Relaxed structures from a DFT study of these cases:
- an O vacancy near the interface of amorphous SiO2 on amorphous InGaZnO4
- an O vacancy with added 2 H near the interface of amorphous SiO2 on amorphous InGaZnO4

They can include metastable forms and reference structures, such as a clean host or a free molecule. Learned potentials proposed many of the starting structures, and made any amorphous part.

A periodic cell (Ga20H2In20O149Si35Zn20, charge +2), relaxed in HSE06:
246
Lattice="11 0 0 0 11 0 0 0 26.3236" pbc="T T T"
Si 9.323 10.1 0.075
O 4.719 10.319 0.102
O 7.629 9.981 0.165
O 9.768 0.559 0.446
O 6.714 1.908 0.42
Zn 8.851 2.159 0.547
O 1.573 7.487 0.535
O 4.643 3.766 0.579
Zn 0.443 5.815 0.573
Ga 6.275 0.163 0.712
O 2.132 2.492 0.729
O 2.077 10.416 0.822
In 5.411 5.814 0.917
O 9.54 6.045 1.018
O 6.669 7.471 1.126
O 10.013 9.051 1.134
Zn 3.025 3.877 1.939
In 8.643 7.623 1.872
Ga 0.945 8.771 1.876
In 1.887 1.007 2.19
O 9.126 3.2 2.16
O 1.082 4.746 2.189
O 6.062 10.818 2.49
O 4.353 5.433 2.684
Zn 4.603 9.422 2.678
O 2.722 8.492 2.846
Ga 10.736 3.62 2.872
O 10.991 7.529 3.083
O 0.745 10.293 3.141
O 6.059 2.87 3.227
O 3.498 10.968 3.34
O 0.535 2.062 3.427
Zn 7.902 2.454 3.385
O 3.192 2.566 3.422
Zn 3.69 7.02 3.728
O 8.185 8.568 3.673
Ga 5.576 4.537 3.804
Zn 0.836 5.944 3.843
O 7.044 5.636 3.947
Zn 7.405 10.314 3.862
In 5.036 1.236 3.97
O 8.569 0.848 4.247
O 5.16 8.258 4.239
Ga 2.245 9.861 4.158
O 10.376 4.552 4.501
In 10.648 0.626 4.676
Zn 6.857 7.424 4.834
In 9.979 8.184 4.776
O 2.43 6.171 4.931
Ga 2.534 2.233 5.11
O 6.158 10.951 5.286
O 1.763 0.586 5.437
In 8.437 4.957 5.362
O 4.789 4.62 5.47
O 7.299 3.204 5.696
O 2.68 9.043 5.719
O 10.628 9.838 5.734
O 4.253 1.926 5.876
O 8.627 6.973 5.875
Zn 5.048 9.332 5.939
O 0.206 7.037 6.12
In 7.888 1.261 6.348
O 10.08 1.891 6.315
O 1.88 3.562 6.272
Zn 10.875 3.674 6.3
Ga 3.161 4.996 6.263
Ga 1.918 7.54 6.478
Ga 5.664 3.55 6.75
O 6.242 7.978 6.928
O 9.431 4.784 7.309
In 2.031 10.506 7.257
O 3.018 6.399 7.433
O 8.237 10.511 7.373
Ga 4.535 1.001 7.508
Ga 10.002 6.648 7.495
Zn 10.09 9.834 7.595
O 4.3 10.189 7.575
O 6.124 1.86 7.704
O 6.55 4.91 7.779
Ga 7.555 8.878 7.826
O 3.991 3.901 7.879
O 1.603 8.644 8.181
O 2.839 1.252 8.279
Zn 10.364 1.666 8.292
Zn 5.686 6.665 8.328
O 9.225 8.15 8.319
Ga 2.397 3.031 8.408
O 0.353 0.015 8.454
O 8.486 2.198 8.559
Ga 7.989 4.019 8.585
O 0.573 3.244 8.752
O 0.347 6.172 8.784
In 2.285 6.969 9.359
O 4.358 7.688 9.47
O 6.89 9.207 9.536
Ga 6.85 1.484 9.551
Zn 4.86 4.111 9.722
Ga 10.809 4.675 9.667
In 4.795 9.65 9.684
O 5.145 0.683 9.892
Zn 0.962 9.634 9.946
O 6.64 3.323 10.014
O 8.965 4.832 9.969
O 3.123 3.051 10.236
O 6.342 6.242 10.39
O 3.556 5.581 10.491
O 2.848 10.115 10.742
In 3.176 1.119 10.813
In 8.46 9.406 10.819
O 10.312 10.294 10.81
O 7.838 0.828 11.067
Ga 7.965 5.913 11.138
O 1.417 7.986 11.095
Ga 4.794 6.791 11.22
O 0.614 5.012 11.29
Zn 2.485 4.335 11.509
O 9.959 2.629 11.629
O 9.034 7.33 11.606
Ga 10.517 0.881 11.72
In 7.909 2.895 11.789
O 1.273 1.444 12.018
O 4.757 8.474 12.067
In 0.16 6.871 12.329
O 5.86 2.623 12.529
O 7.608 4.817 12.57
In 2.716 8.877 12.667
O 7.542 9.411 12.7
Zn 0.07 3.787 12.777
O 3.724 1.067 12.899
O 4.431 5.695 13.039
Zn 7.91 0.296 13.166
O 9.977 0.099 13.38
O 2.223 4.259 13.421
Si 5.167 1.505 13.473
O 2.131 6.945 13.464
Zn 8.491 7.895 13.54
Ga 5.771 9.198 13.52
O 10.391 8.394 13.628
O 5.998 0.149 13.68
O 10.334 5.412 13.657
In 5.921 4.384 13.751
O 1.353 10.121 13.843
In 1.922 1.185 13.941
O 8.212 2.12 13.926
Si 2.994 5.634 13.901
Si 10.758 9.867 14.137
H 10.729 2.626 14.25
O 6.644 7.773 14.43
O 4.074 9.295 14.48
O 4.966 2.526 14.756
Si 9.356 2.517 14.97
Si 9.786 5.431 15.176
O 8.653 6.606 15.321
H 4.234 2.537 15.391
O 9.117 4.002 15.53
O 6.352 5.269 15.469
O 3.384 5.583 15.47
Si 7.01 6.698 15.61
O 10.256 9.982 15.674
O 2.333 1.846 15.764
Si 4.065 9.649 16.082
O 9.691 1.494 16.151
O 0.018 5.68 16.158
O 5.325 10.627 16.309
O 2.723 10.415 16.561
O 7.839 10.758 16.587
Si 9.433 10.968 16.66
O 4.32 3.675 17.028
Si 3.554 5.098 17.012
O 4.285 8.369 17.009
Si 2.479 0.937 17.108
O 6.698 7.296 17.067
Si 6.452 0.191 17.307
O 6.243 1.798 17.416
O 2.067 4.945 17.635
Si 0.546 5.499 17.666
O 4.469 6.055 17.942
Si 5.291 7.44 17.87
O 1.175 1.043 18.023
O 3.734 1.403 18.02
Si 4.907 2.524 18.001
O 9.947 10.738 18.157
O 0.512 6.979 18.308
O 10.574 4.504 18.487
O 6.359 10.564 18.784
Si 10.931 0.718 18.992
O 10.06 2.042 19.283
O 5.721 8.07 19.298
O 5.278 3.124 19.439
O 2.54 8.044 19.642
Si 10.323 3.55 19.772
Si 1.072 7.369 19.759
Si 5.795 9.581 19.928
O 0.437 0.034 20.345
O 4.261 9.908 20.329
O 3.089 4.096 20.466
O 0.097 8.425 20.487
O 1.206 6.02 20.624
O 0.643 3.49 20.69
Si 4.66 3.885 20.713
O 9.083 4.08 20.68
O 5.283 5.366 20.899
Si 3.272 8.772 20.899
Si 1.716 4.585 21.134
Si 0.588 9.746 21.3
O 6.641 9.748 21.279
O 4.024 7.629 21.769
O 2.126 9.516 21.756
O 4.914 3.013 22.04
Si 5.006 6.398 22.113
Si 8.788 3.966 22.267
O 7.497 3.045 22.533
O 6.45 6.98 22.485
O 10.734 9.943 22.628
O 1.881 4.712 22.725
O 8.886 8.068 22.832
Si 6.68 10.368 22.794
O 6.013 0.839 22.857
Si 6.072 2.432 23.001
O 10.127 3.429 22.993
O 8.528 5.427 22.965
O 8.254 10.617 23.105
Si 7.864 6.891 23.215
O 4.349 5.538 23.345
Si 9.393 9.52 23.378
Si 2.902 5.042 23.917
O 6.019 9.396 23.877
O 5.758 2.877 24.53
Si 10.544 3.461 24.56
O 0.702 2.368 24.825
O 2.949 3.677 24.803
O 2.364 6.327 24.758
O 7.622 6.928 24.83
O 9.703 9.476 24.955
O 2.942 0.905 25.134
O 2.831 9.077 25.087
O 10.871 4.946 25.168
O 9.107 3.202 25.305
Si 2.209 2.355 25.43
In 6.208 8.44 25.627
In 8.701 5.282 25.662
Si 2.763 7.569 25.718
Si 3.132 10.466 25.905
Si 5.939 3.219 26.095
O 4.32 7.283 26.189
O 6.865 4.56 26.315

A periodic cell (Ga20H2In20O149Si35Zn20, charge +1, net moment 1 μB), relaxed in HSE06:
246
Lattice="11 0 0 0 11 0 0 0 26.3236" pbc="T T T"
Si 9.323 10.098 0.076
O 4.723 10.322 0.093
O 7.628 9.975 0.169
O 9.756 0.561 0.441
O 6.707 1.903 0.42
Zn 8.839 2.162 0.582
O 4.637 3.76 0.582
Zn 0.439 5.81 0.589
O 1.568 7.486 0.553
Ga 6.273 0.159 0.721
O 2.134 2.488 0.744
O 2.087 10.423 0.838
In 5.402 5.808 0.928
O 9.538 6.045 1.03
O 6.669 7.46 1.126
O 10.014 9.05 1.134
In 8.643 7.625 1.881
Ga 0.945 8.762 1.901
Zn 3.017 3.869 1.967
In 1.893 1.006 2.217
O 9.094 3.215 2.185
O 1.07 4.737 2.198
O 6.061 10.804 2.494
O 4.341 5.424 2.691
Zn 4.611 9.414 2.71
Ga 10.718 3.612 2.884
O 2.727 8.486 2.857
O 10.988 7.522 3.101
O 6.033 2.855 3.224
O 0.75 10.28 3.153
O 0.493 2.037 3.398
O 3.506 10.959 3.363
Zn 7.888 2.482 3.45
O 3.169 2.555 3.455
O 8.189 8.572 3.668
Ga 5.573 4.528 3.807
Zn 3.684 7.013 3.751
O 7.039 5.628 3.938
Zn 0.827 5.93 3.864
Zn 7.419 10.318 3.863
In 5.04 1.223 4.011
Ga 2.246 9.854 4.175
O 8.574 0.849 4.257
O 5.157 8.245 4.259
O 10.379 4.546 4.514
In 10.651 0.623 4.694
Zn 6.856 7.421 4.839
In 9.971 8.173 4.798
O 2.424 6.16 4.942
Ga 2.567 2.219 5.167
O 6.174 10.929 5.288
O 1.763 0.581 5.444
In 8.437 4.97 5.375
O 4.788 4.609 5.472
O 7.314 3.199 5.652
O 2.673 9.025 5.728
O 10.626 9.829 5.743
O 4.27 1.903 5.928
O 8.599 6.982 5.862
Zn 5.056 9.335 5.966
O 0.191 7.015 6.148
O 10.084 1.894 6.326
O 1.888 3.562 6.291
Zn 10.88 3.679 6.333
Ga 3.167 4.997 6.279
In 7.904 1.262 6.359
Ga 1.9 7.538 6.508
Ga 5.67 3.543 6.752
O 6.242 7.98 6.946
O 9.434 4.794 7.311
In 2.059 10.5 7.271
O 8.253 10.507 7.374
O 2.993 6.387 7.452
Ga 4.56 1.007 7.638
Ga 10.03 6.629 7.559
Zn 10.103 9.825 7.619
O 4.287 10.192 7.582
O 6.167 1.879 7.68
O 6.578 4.909 7.757
Ga 7.558 8.882 7.833
O 4.008 3.909 7.888
O 1.588 8.632 8.183
O 2.818 1.272 8.293
Zn 10.38 1.665 8.308
O 9.221 8.135 8.325
O 0.375 0.02 8.436
Ga 2.397 3.058 8.422
Zn 5.72 6.663 8.361
O 8.502 2.213 8.573
Ga 8 4.032 8.601
O 0.567 3.262 8.736
O 0.355 6.154 8.851
In 2.304 6.977 9.39
Ga 6.865 1.508 9.55
O 4.369 7.679 9.466
O 6.888 9.222 9.539
Ga 10.82 4.644 9.741
In 4.803 9.642 9.721
O 5.119 0.721 9.762
Zn 4.84 4.122 9.759
O 6.626 3.342 10.03
O 8.968 4.865 9.97
Zn 0.95 9.641 9.959
O 3.124 3.076 10.235
O 6.362 6.283 10.393
O 3.573 5.596 10.54
O 2.886 10.087 10.695
O 10.229 10.284 10.686
In 3.096 1.113 10.765
In 8.449 9.316 10.846
O 7.761 0.865 11.088
O 1.425 8.01 11.098
Ga 7.969 5.916 11.159
Ga 4.813 6.823 11.254
O 0.624 4.956 11.36
O 9.926 2.637 11.524
Ga 10.466 0.871 11.613
Zn 2.499 4.329 11.556
O 9.036 7.324 11.63
O 1.242 1.295 11.762
In 7.898 2.896 11.823
O 4.775 8.55 12.04
In 0.233 6.877 12.353
O 5.709 2.663 12.492
O 7.582 4.814 12.576
In 2.72 8.988 12.696
O 7.544 9.407 12.728
Zn 10.953 3.728 12.83
O 3.603 1.101 12.89
O 4.574 5.9 13.069
Zn 7.886 0.305 13.171
O 9.934 0.085 13.265
Si 5.061 1.476 13.442
O 2.482 4.343 13.444
O 2.2 7.021 13.47
Ga 5.77 9.181 13.541
O 5.919 0.136 13.598
O 10.362 5.465 13.621
Zn 8.544 7.927 13.584
O 10.442 8.428 13.596
In 5.911 4.446 13.785
O 1.346 10.241 13.809
In 1.731 1.449 13.858
O 8.146 2.147 13.869
Si 3.122 5.751 13.912
H 0.326 2.641 14.029
Si 10.765 9.929 14.078
O 6.69 7.805 14.493
O 4.076 9.239 14.511
O 5.106 2.607 14.63
Si 9.856 5.45 15.149
O 8.725 6.633 15.334
Si 8.563 2.562 15.387
O 9.269 4.003 15.415
O 6.455 5.276 15.499
O 3.506 5.69 15.489
Si 7.085 6.718 15.649
O 10.222 10.017 15.606
O 2.384 1.723 15.73
O 9.633 1.515 16.041
O 0.085 5.699 16.135
Si 4.058 9.603 16.114
H 7.37 2.678 16.188
O 5.298 10.618 16.3
O 7.801 10.776 16.538
Si 9.404 0.007 16.591
O 2.719 10.31 16.661
O 4.356 3.653 17
Si 3.621 5.085 16.994
O 4.367 8.335 17.041
Si 2.46 0.879 17.076
O 6.777 7.276 17.125
Si 6.425 0.132 17.32
O 6.17 1.706 17.555
O 2.123 4.949 17.607
Si 0.599 5.484 17.639
Si 5.351 7.392 17.904
O 1.131 1.004 17.972
Si 4.827 2.489 18.01
O 4.534 6.008 17.97
O 3.649 1.39 18.064
O 9.886 10.754 18.102
O 0.534 6.954 18.307
O 10.623 4.491 18.469
O 6.402 10.423 18.761
Si 10.894 0.707 18.939
O 10.048 2.046 19.257
O 5.202 3.126 19.442
O 5.741 7.984 19.365
O 2.54 8.001 19.659
Si 10.335 3.544 19.753
Si 1.062 7.349 19.764
Si 5.814 9.513 19.943
O 0.375 0.025 20.31
O 4.279 9.867 20.323
O 3.064 4.138 20.511
O 0.085 8.421 20.466
O 0.632 3.475 20.704
Si 4.633 3.892 20.723
O 9.094 4.08 20.665
O 1.15 6.019 20.664
O 5.281 5.364 20.922
Si 3.264 8.759 20.897
Si 1.679 4.589 21.166
O 6.648 9.73 21.296
Si 0.567 9.751 21.267
O 2.112 9.54 21.716
O 3.997 7.628 21.803
O 4.897 3.014 22.049
Si 4.986 6.395 22.129
Si 8.784 3.969 22.25
O 7.487 3.053 22.517
O 6.425 6.983 22.518
O 10.729 9.932 22.612
O 1.837 4.709 22.761
O 8.869 8.073 22.834
Si 6.682 10.37 22.801
O 6.015 0.841 22.85
O 8.52 5.434 22.938
Si 6.066 2.436 22.995
O 10.107 3.429 23.005
O 8.256 10.625 23.111
Si 7.855 6.889 23.217
O 4.323 5.53 23.355
Si 9.392 9.522 23.375
Si 2.879 5.04 23.934
O 6.021 9.406 23.892
O 5.761 2.876 24.529
Si 10.53 3.46 24.57
O 0.693 2.371 24.839
O 2.938 3.676 24.819
O 2.351 6.327 24.778
O 7.628 6.921 24.834
O 9.708 9.479 24.952
O 2.932 0.905 25.14
O 2.823 9.077 25.102
O 10.859 4.946 25.177
O 9.1 3.197 25.327
Si 2.2 2.354 25.446
In 6.208 8.437 25.635
In 8.695 5.279 25.681
Si 2.757 7.57 25.734
Si 3.132 10.469 25.917
Si 5.934 3.214 26.096
O 4.315 7.281 26.197
O 6.856 4.558 26.318

A periodic cell (Ga20H2In20O149Si35Zn20), relaxed in HSE06:
246
Lattice="11 0 0 0 11 0 0 0 26.3236" pbc="T T T"
O 4.755 10.329 0.017
Si 9.309 10.088 0.088
O 7.619 9.972 0.18
O 9.749 0.559 0.402
O 6.712 1.903 0.409
O 1.554 7.501 0.535
Zn 8.839 2.161 0.59
O 4.641 3.76 0.559
Zn 0.431 5.812 0.589
Ga 6.271 0.164 0.721
O 2.151 2.502 0.725
O 2.136 10.456 0.821
In 5.391 5.803 0.916
O 9.527 6.056 0.998
O 6.648 7.458 1.114
O 10.001 9.053 1.157
In 8.621 7.614 1.871
Ga 0.933 8.731 1.924
Zn 2.997 3.876 1.976
In 1.91 1.012 2.207
O 9.059 3.224 2.182
O 1.051 4.736 2.185
O 6.048 10.784 2.481
O 4.321 5.409 2.674
Zn 4.614 9.393 2.739
Ga 10.695 3.609 2.868
O 2.724 8.473 2.85
O 10.98 7.496 3.098
O 0.755 10.265 3.127
O 6 2.833 3.194
O 0.451 2.011 3.324
O 3.131 2.541 3.445
O 3.512 10.945 3.36
Zn 7.867 2.508 3.483
O 8.176 8.57 3.641
Ga 5.557 4.508 3.792
Zn 3.666 6.996 3.756
O 7.023 5.606 3.906
Zn 0.811 5.909 3.89
Zn 7.42 10.315 3.853
In 5.043 1.203 4.023
O 8.564 0.848 4.247
Ga 2.241 9.857 4.172
O 5.145 8.215 4.269
O 10.367 4.534 4.497
In 10.645 0.618 4.658
Zn 6.847 7.402 4.823
In 9.952 8.161 4.788
O 2.42 6.135 4.94
Ga 2.566 2.204 5.176
O 6.174 10.893 5.273
O 1.748 0.563 5.412
In 8.419 4.965 5.38
O 4.776 4.58 5.458
O 7.32 3.179 5.59
O 2.644 9.012 5.717
O 10.575 9.834 5.714
O 8.569 6.975 5.804
O 4.261 1.876 5.913
Zn 5.074 9.316 5.981
O 0.187 7.008 6.13
O 10.117 1.882 6.296
O 1.882 3.558 6.273
Zn 10.884 3.677 6.324
Ga 3.166 4.981 6.289
In 7.942 1.264 6.363
Ga 1.894 7.53 6.52
Ga 5.674 3.543 6.749
O 6.244 7.967 6.966
O 9.463 4.803 7.284
In 2.045 10.491 7.264
O 2.989 6.377 7.449
O 8.22 10.517 7.431
Ga 4.544 0.988 7.649
O 6.164 1.863 7.616
Ga 10.063 6.613 7.568
Zn 10.083 9.822 7.598
O 4.266 10.17 7.565
O 6.622 4.924 7.678
O 4.018 3.901 7.892
Ga 7.56 8.86 7.865
O 2.789 1.269 8.232
O 1.593 8.621 8.181
Zn 10.396 1.665 8.301
O 9.24 8.123 8.256
Zn 5.745 6.646 8.399
O 0.353 10.998 8.428
O 8.519 2.235 8.47
Ga 2.409 3.042 8.452
Ga 8.002 4.045 8.601
O 0.575 3.257 8.746
O 0.385 6.142 8.847
Ga 6.859 1.508 9.444
In 2.321 6.971 9.404
O 4.373 7.655 9.483
O 6.869 9.151 9.568
O 5.093 0.716 9.675
Ga 10.817 4.645 9.739
In 4.784 9.624 9.713
Zn 4.853 4.102 9.818
O 6.656 3.336 9.929
O 8.977 4.899 9.939
Zn 0.946 9.65 9.97
O 3.139 3.056 10.243
O 6.344 6.204 10.409
O 3.556 5.58 10.563
O 2.889 10.107 10.712
O 10.274 10.313 10.766
O 7.752 0.768 10.893
In 3.177 1.122 10.88
In 8.345 9.648 10.892
O 1.421 8.015 11.092
Ga 7.964 5.87 11.213
Ga 4.822 6.781 11.303
O 0.595 4.936 11.37
O 9.832 2.594 11.565
Zn 2.464 4.307 11.567
Ga 10.521 0.891 11.698
O 9.018 7.296 11.676
O 1.275 1.393 11.809
In 7.784 2.758 11.839
O 4.786 8.542 12.041
O 5.725 2.516 12.299
In 0.181 6.9 12.322
O 7.548 4.711 12.576
In 2.718 8.974 12.712
Zn 10.853 3.73 12.829
O 7.589 9.48 12.809
O 3.631 1.099 12.965
O 4.596 5.846 13.081
O 9.944 0.104 13.343
O 2.212 6.985 13.433
Si 5.119 1.551 13.484
O 2.506 4.299 13.458
Zn 8.552 7.923 13.541
Ga 5.765 9.215 13.539
O 5.931 0.142 13.642
Zn 7.918 0.258 13.605
O 10.363 5.487 13.626
O 10.468 8.444 13.639
In 5.861 4.265 13.827
O 1.375 10.27 13.803
In 1.801 1.563 13.905
Si 3.136 5.724 13.903
O 8.136 2.15 13.982
H 0.297 2.668 14.019
Si 10.812 9.941 14.117
O 6.671 7.81 14.447
O 4.066 9.225 14.512
O 5.109 2.55 14.723
Si 9.856 5.499 15.149
O 8.706 6.66 15.319
Si 8.595 2.615 15.477
O 9.321 4.04 15.454
O 6.453 5.272 15.459
O 3.478 5.7 15.495
Si 7.054 6.717 15.594
O 10.29 10.051 15.661
O 2.13 1.796 15.859
O 9.676 1.557 16.111
O 0.076 5.786 16.14
Si 4.048 9.611 16.102
H 7.442 2.763 16.328
O 5.326 10.572 16.302
O 7.83 10.818 16.468
Si 9.44 0.038 16.617
O 2.72 10.357 16.614
O 4.319 3.679 17.044
Si 3.6 5.107 17
Si 2.413 0.886 17.122
O 6.737 7.302 17.067
O 4.309 8.353 17.062
Si 6.449 0.136 17.285
O 6.169 1.698 17.542
O 2.101 4.997 17.626
Si 0.582 5.538 17.637
Si 5.335 7.41 17.875
Si 4.825 2.487 17.986
O 4.521 6.029 17.972
O 1.169 0.884 18.146
O 3.652 1.387 18.05
O 9.839 10.773 18.151
O 0.517 7.002 18.323
O 10.599 4.541 18.463
O 6.484 10.419 18.728
Si 10.85 0.701 19.016
O 10.042 2.082 19.253
O 5.76 7.995 19.335
O 5.223 3.098 19.435
O 2.558 8.062 19.628
Si 10.324 3.583 19.738
Si 1.096 7.381 19.76
Si 5.865 9.522 19.904
O 4.334 9.901 20.29
O 0.219 0.046 20.436
O 3.068 4.074 20.508
O 0.123 8.425 20.508
O 1.236 6.041 20.637
O 0.62 3.514 20.689
Si 4.644 3.868 20.704
O 9.091 4.114 20.667
O 5.251 5.36 20.892
Si 3.298 8.811 20.859
Si 1.7 4.594 21.145
O 6.696 9.731 21.263
Si 0.579 9.755 21.319
O 2.157 9.618 21.673
O 4.013 7.661 21.764
O 4.925 3.008 22.041
Si 4.98 6.408 22.09
Si 8.794 3.974 22.252
O 7.51 3.043 22.51
O 6.434 6.967 22.465
O 1.839 4.723 22.742
O 10.812 9.841 22.716
O 6.062 0.829 22.837
O 8.876 8.05 22.829
Si 6.737 10.361 22.77
Si 6.089 2.425 22.985
O 10.12 3.434 22.999
O 8.515 5.424 22.968
O 8.318 10.611 23.071
Si 7.839 6.885 23.212
O 4.316 5.561 23.328
Si 9.415 9.483 23.395
Si 2.877 5.065 23.915
O 6.088 9.383 23.853
O 5.775 2.865 24.515
Si 10.541 3.462 24.567
O 0.711 2.381 24.824
O 2.947 3.702 24.8
O 2.343 6.352 24.754
O 7.592 6.921 24.823
O 9.669 9.425 24.978
O 2.955 0.929 25.107
O 2.823 9.094 25.083
O 10.865 4.952 25.165
O 9.115 3.194 25.326
Si 2.22 2.373 25.431
In 6.189 8.454 25.631
In 8.69 5.28 25.651
Si 2.747 7.589 25.721
Si 3.152 10.492 25.887
Si 5.94 3.213 26.084
O 4.302 7.288 26.186
O 6.859 4.559 26.299

A periodic cell (Ga20H2In20O149Si35Zn20), relaxed in HSE06:
246
Lattice="11 0 0 0 11 0 0 0 26.3236" pbc="T T T"
O 4.762 10.329 0.006
Si 9.313 10.085 0.085
O 7.623 9.97 0.174
O 9.753 0.557 0.399
O 6.716 1.901 0.417
O 1.552 7.501 0.532
Zn 8.842 2.158 0.59
O 4.643 3.758 0.56
Zn 0.43 5.811 0.587
Ga 6.275 0.161 0.719
O 2.154 2.504 0.72
O 2.145 10.46 0.816
In 5.39 5.802 0.914
O 9.526 6.057 0.991
O 6.646 7.457 1.112
O 10 9.05 1.155
In 8.618 7.613 1.868
Ga 0.93 8.726 1.924
Zn 2.994 3.876 1.975
In 1.908 1.012 2.201
O 9.053 3.225 2.179
O 1.047 4.735 2.184
O 6.046 10.778 2.477
O 4.316 5.409 2.671
Zn 4.612 9.39 2.739
O 2.72 8.471 2.849
Ga 10.689 3.608 2.864
O 10.975 7.491 3.095
O 0.751 10.262 3.119
O 5.993 2.833 3.191
O 0.441 2.007 3.312
O 3.122 2.538 3.44
O 3.51 10.943 3.355
Zn 7.86 2.505 3.477
O 8.171 8.566 3.64
Ga 5.551 4.507 3.79
Zn 3.661 6.994 3.755
O 7.016 5.605 3.906
Zn 0.805 5.905 3.892
Zn 7.416 10.311 3.852
In 5.038 1.201 4.019
O 8.558 0.847 4.242
Ga 2.236 9.858 4.168
O 5.141 8.212 4.27
O 10.36 4.53 4.495
In 10.64 0.618 4.652
Zn 6.843 7.4 4.828
In 9.948 8.159 4.784
O 2.415 6.136 4.939
Ga 2.56 2.204 5.173
O 6.168 10.891 5.268
O 1.742 0.56 5.4
In 8.412 4.96 5.376
O 4.767 4.581 5.454
O 7.312 3.174 5.586
O 2.635 9.012 5.713
O 10.569 9.834 5.709
O 8.568 6.97 5.805
O 4.257 1.881 5.903
Zn 5.069 9.315 5.981
O 0.183 7.008 6.124
O 10.116 1.873 6.297
O 1.872 3.559 6.264
Zn 10.875 3.669 6.322
Ga 3.157 4.978 6.29
In 7.939 1.262 6.36
Ga 1.89 7.528 6.515
Ga 5.66 3.537 6.741
O 6.238 7.965 6.968
O 9.457 4.8 7.28
In 2.023 10.488 7.258
O 2.989 6.379 7.447
O 8.208 10.514 7.431
Ga 4.522 0.985 7.643
O 6.146 1.854 7.605
Ga 10.051 6.614 7.556
Zn 10.07 9.818 7.59
O 4.256 10.165 7.562
O 6.61 4.92 7.668
O 4.005 3.9 7.889
Ga 7.548 8.859 7.877
O 2.763 1.268 8.191
O 1.584 8.62 8.178
Zn 10.382 1.659 8.314
O 9.232 8.122 8.255
Zn 5.73 6.639 8.39
O 0.334 10.987 8.434
O 8.504 2.235 8.452
Ga 2.401 3.031 8.453
Ga 7.989 4.042 8.591
O 0.568 3.252 8.752
O 0.377 6.143 8.837
Ga 6.826 1.511 9.417
In 2.311 6.977 9.398
O 4.368 7.654 9.486
O 6.863 9.154 9.58
O 5.058 0.724 9.671
Ga 10.805 4.65 9.723
In 4.769 9.63 9.707
Zn 4.841 4.1 9.817
O 6.64 3.332 9.921
O 8.966 4.884 9.932
Zn 0.94 9.655 9.982
O 3.138 3.04 10.239
O 6.326 6.177 10.406
O 3.53 5.578 10.564
O 2.874 10.119 10.714
O 10.303 10.347 10.82
O 7.711 0.766 10.852
In 3.173 1.122 10.946
In 8.35 9.706 10.884
O 1.412 8.003 11.09
Ga 7.955 5.859 11.202
Ga 4.81 6.772 11.295
O 0.554 4.932 11.377
Zn 2.404 4.308 11.516
O 9.812 2.55 11.574
O 9.006 7.285 11.66
Ga 10.596 0.891 11.808
In 7.772 2.718 11.82
O 1.308 1.521 11.904
O 4.768 8.522 12.049
O 5.737 2.511 12.319
In 0.146 6.913 12.319
O 7.583 4.683 12.565
In 2.707 8.931 12.726
Zn 10.706 3.76 12.812
O 7.577 9.499 12.793
O 3.633 1.143 13.021
O 4.607 5.795 13.072
O 9.952 0.085 13.398
O 2.568 4.197 13.437
O 2.212 6.885 13.401
Si 5.139 1.554 13.512
Zn 8.527 7.926 13.513
Ga 5.764 9.21 13.533
O 10.323 5.512 13.638
O 5.936 0.141 13.667
Zn 7.936 0.236 13.675
O 10.417 8.413 13.667
In 5.92 4.257 13.835
O 1.382 10.145 13.758
In 1.951 2.067 13.928
Si 3.162 5.663 13.893
O 8.134 2.146 14.001
H 0.234 2.786 14.05
Si 10.842 9.902 14.133
O 6.692 7.788 14.414
O 4.087 9.192 14.519
O 5.117 2.567 14.742
Si 9.846 5.508 15.172
O 8.706 6.662 15.39
Si 8.609 2.607 15.494
O 9.311 4.044 15.465
O 6.449 5.283 15.475
O 3.47 5.629 15.484
Si 7.056 6.727 15.603
O 10.337 10.032 15.689
O 2.134 1.911 15.902
O 9.699 1.551 16.114
O 0.097 5.766 16.136
Si 4.046 9.628 16.094
O 5.353 10.547 16.305
H 7.463 2.747 16.357
O 2.729 10.426 16.549
O 7.856 10.813 16.452
Si 9.472 0.028 16.617
Si 3.607 5.084 17.008
O 6.69 7.355 17.044
Si 2.419 0.931 17.111
O 4.353 3.674 17.075
O 4.248 8.383 17.091
Si 6.476 0.117 17.283
O 6.184 1.675 17.552
O 2.107 4.971 17.631
Si 0.594 5.531 17.638
Si 5.297 7.437 17.871
Si 4.848 2.471 18.007
O 4.507 6.042 17.958
O 1.171 0.888 18.131
O 3.661 1.386 18.062
O 9.842 10.776 18.162
O 0.546 7 18.312
O 10.6 4.549 18.469
O 6.515 10.4 18.725
Si 10.861 0.706 19.014
O 10.053 2.086 19.256
O 5.742 7.995 19.336
O 5.25 3.076 19.457
O 2.577 8.076 19.624
Si 10.327 3.588 19.741
Si 1.12 7.385 19.751
Si 5.876 9.52 19.905
O 4.351 9.915 20.298
O 0.239 0.049 20.432
O 3.076 4.051 20.501
O 0.141 8.425 20.5
O 1.27 6.044 20.624
O 0.622 3.524 20.691
Si 4.652 3.858 20.712
O 9.091 4.115 20.67
O 5.246 5.356 20.89
Si 3.313 8.821 20.861
Si 1.716 4.593 21.138
O 6.712 9.724 21.262
Si 0.592 9.756 21.314
O 2.168 9.621 21.675
O 4.023 7.666 21.764
O 4.926 3.01 22.057
Si 4.986 6.409 22.086
Si 8.797 3.971 22.255
O 7.513 3.039 22.512
O 6.445 6.963 22.453
O 1.855 4.727 22.734
O 10.818 9.837 22.708
O 6.069 0.824 22.835
O 8.884 8.045 22.829
Si 6.746 10.356 22.768
Si 6.095 2.419 22.991
O 10.124 3.43 22.998
O 8.519 5.419 22.976
O 8.325 10.608 23.073
Si 7.844 6.883 23.21
O 4.327 5.568 23.331
Si 9.424 9.479 23.393
O 6.093 9.376 23.848
Si 2.886 5.068 23.913
O 5.783 2.855 24.522
Si 10.545 3.461 24.566
O 0.717 2.381 24.819
O 2.953 3.704 24.797
O 2.346 6.353 24.751
O 7.59 6.92 24.82
O 9.68 9.423 24.976
O 2.962 0.931 25.102
O 2.825 9.095 25.079
O 10.868 4.95 25.163
O 9.119 3.191 25.326
Si 2.226 2.374 25.426
In 8.69 5.277 25.645
In 6.188 8.454 25.629
Si 2.747 7.591 25.719
Si 3.158 10.493 25.881
Si 5.944 3.211 26.089
O 4.301 7.289 26.187
O 6.861 4.558 26.3
